Relaxed structures: Si0.34375Ge0.65625/Si0.65625Ge0.21875Sn0.125 on Ge0.9375Sn0.0625(001)

Each layer is strained to the substrate's lattice, and an alloy is one quasirandom cell.

Bulk Si0.34375Ge0.65625, strained in its (001) plane (21 Ge and 11 Si atoms), relaxed in r2SCAN+rVV10:
32
Lattice="8.0681 0 0 0 8.0681 0 0 0 10.9333" pbc="T T T"
Ge 4.066 4.049 0.706
Ge 8.036 4.054 0.701
Ge 0.004 8.051 0.676
Ge 4.03 8.055 0.682
Ge 2.013 4.062 2.085
Si 6.055 4.063 2.084
Ge 2.009 8.038 2.078
Ge 6.06 8.04 2.077
Ge 6.082 2.045 3.442
Si 6.056 6.026 3.42
Si 2.013 6.058 3.441
Ge 1.987 2.008 3.463
Ge 4.039 1.994 4.824
Si 8.065 2.02 4.844
Ge 8.065 6.047 4.789
Ge 4.038 6.074 4.766
Si 8.04 0.01 6.144
Si 0.025 4.023 6.151
Ge 4.007 4.049 6.172
Si 4.063 8.052 6.163
Si 1.986 4.06 7.505
Ge 6.082 4.06 7.504
Ge 2.013 8.042 7.483
Si 6.055 8.041 7.482
Ge 6.054 1.986 8.846
Si 2.008 6.025 8.842
Si 6.059 6.079 8.835
Ge 2.013 2.045 8.853
Ge 4.038 2.022 10.247
Ge 4.038 6.047 10.185
Ge 8.064 6.051 10.19
Ge 8.063 2.019 10.253

Bulk Si0.65625Ge0.21875Sn0.125, strained in its (001) plane (7 Ge, 21 Si and 4 Sn atoms), relaxed in r2SCAN+rVV10:
32
Lattice="8.0681 0 0 0 8.0681 0 0 0 11.0835" pbc="T T T"
Sn 4.035 0 0.687
Ge 4.035 4.029 0.697
Sn 0.003 0.089 0.825
Si 0.003 3.95 0.834
Si 1.996 4.015 2.107
Si 6.075 4.006 2.106
Si 2.054 0.008 2.314
Si 6.017 0.014 2.312
Si 2.019 2.067 3.522
Si 6.049 2.066 3.522
Si 2.027 5.993 3.483
Si 6.042 5.993 3.483
Si 4.037 2.164 4.765
Si 4.031 5.9 4.766
Si 8.063 2.041 4.874
Ge 0.005 6.026 4.872
Sn 4.032 0.013 6.138
Si 8.067 0.026 6.219
Si 4.032 4.016 6.188
Si 8.067 4.007 6.239
Si 2.036 3.996 7.515
Si 6.029 4.043 7.512
Ge 1.93 0.052 7.658
Ge 6.135 8.062 7.656
Ge 2.105 5.979 8.892
Si 5.96 5.975 8.887
Si 2.026 2.104 8.974
Ge 6.04 2.101 8.975
Si 4.007 2.119 10.306
Si 4.06 5.948 10.291
Ge 0.03 2.163 10.359
Sn 8.041 5.922 10.356

A superlattice of the two layers (42 Ge, 48 Si and 6 Sn atoms), relaxed in r2SCAN:
96
Lattice="8.0681 0 0 0 8.0681 0 0 0 33.0252" pbc="T T T"
Ge 8.066 0.016 0.604
Ge 4.04 8.057 0.627
Ge 4.063 4.042 0.706
Ge 8.044 4.01 0.69
Ge 2.006 8.043 2.024
Ge 6.066 8.046 2.036
Ge 2.012 4.052 2.081
Si 6.06 4.052 2.069
Ge 1.989 1.997 3.444
Ge 6.083 2.04 3.423
Si 6.066 6.028 3.382
Si 2.007 6.065 3.403
Ge 4.04 6.078 4.725
Ge 4.04 1.989 4.803
Si 8.066 2.016 4.822
Ge 8.067 6.051 4.76
Si 8.04 0.01 6.117
Si 0.027 4.024 6.125
Ge 4.007 4.053 6.144
Si 4.065 8.048 6.134
Ge 2.014 8.04 7.449
Si 6.056 8.038 7.448
Si 1.986 4.063 7.484
Ge 6.083 4.062 7.484
Ge 2.013 2.037 8.826
Ge 6.054 1.975 8.819
Si 2.008 6.035 8.815
Si 6.06 6.09 8.809
Ge 4.038 2.012 10.223
Ge 8.063 2.004 10.231
Ge 4.037 6.061 10.157
Ge 8.064 6.067 10.165
Ge 4.068 4.054 11.586
Ge 8.033 4.057 11.579
Ge 0.007 8.049 11.625
Ge 4.026 8.055 11.62
Ge 2.013 4.069 12.944
Si 6.054 4.07 12.956
Ge 2.014 8.038 13.046
Ge 6.053 8.038 13.031
Ge 6.077 2.087 14.348
Si 6.05 5.988 14.342
Ge 1.989 2.065 14.375
Si 2.018 6.007 14.365
Ge 4.04 2.117 15.734
Si 8.061 2.136 15.737
Ge 4.038 5.948 15.698
Ge 8.063 5.936 15.693
Si 8.065 4.022 17.145
Sn 8.06 0.012 17.19
Ge 4.034 4.037 17.229
Sn 4.04 8.061 17.217
Si 1.951 4.031 18.529
Si 6.114 4.035 18.533
Si 2.008 -0.001 18.749
Si 6.058 8.062 18.763
Si 1.979 2.071 19.938
Si 6.086 2.073 19.934
Si 2.006 5.993 19.923
Si 6.06 5.991 19.94
Si 4.036 2.168 21.149
Si 4.025 5.898 21.189
Si 8.061 2.043 21.321
Ge 0.007 6.025 21.33
Sn 4.03 0.022 22.551
Si 4.03 4.007 22.599
Si 8.066 0.029 22.659
Si 8.067 4.005 22.682
Si 2.039 3.991 23.939
Si 6.024 4.039 23.936
Ge 1.93 0.055 24.087
Ge 6.132 8.063 24.084
Ge 2.104 5.973 25.316
Si 5.96 5.97 25.312
Si 2.025 2.108 25.4
Ge 6.042 2.103 25.404
Si 4.005 2.118 26.719
Si 4.059 5.946 26.706
Ge 0.032 2.175 26.796
Sn 8.041 5.908 26.794
Sn 4.033 0.001 28.175
Ge 4.035 4.025 28.184
Sn 0.009 0.091 28.326
Si 0.005 3.946 28.386
Si 2.038 4.012 29.631
Si 6.036 4 29.626
Si 2.063 0.01 29.807
Si 6.012 0.021 29.791
Si 6.018 2.047 31.036
Si 2.054 2.052 31.038
Si 2.059 6.007 30.986
Si 6.014 6.012 30.963
Si 8.066 2.046 32.304
Si 4.044 6.014 32.317
Ge 8.063 6.013 32.28
Si 4.04 2.049 32.366
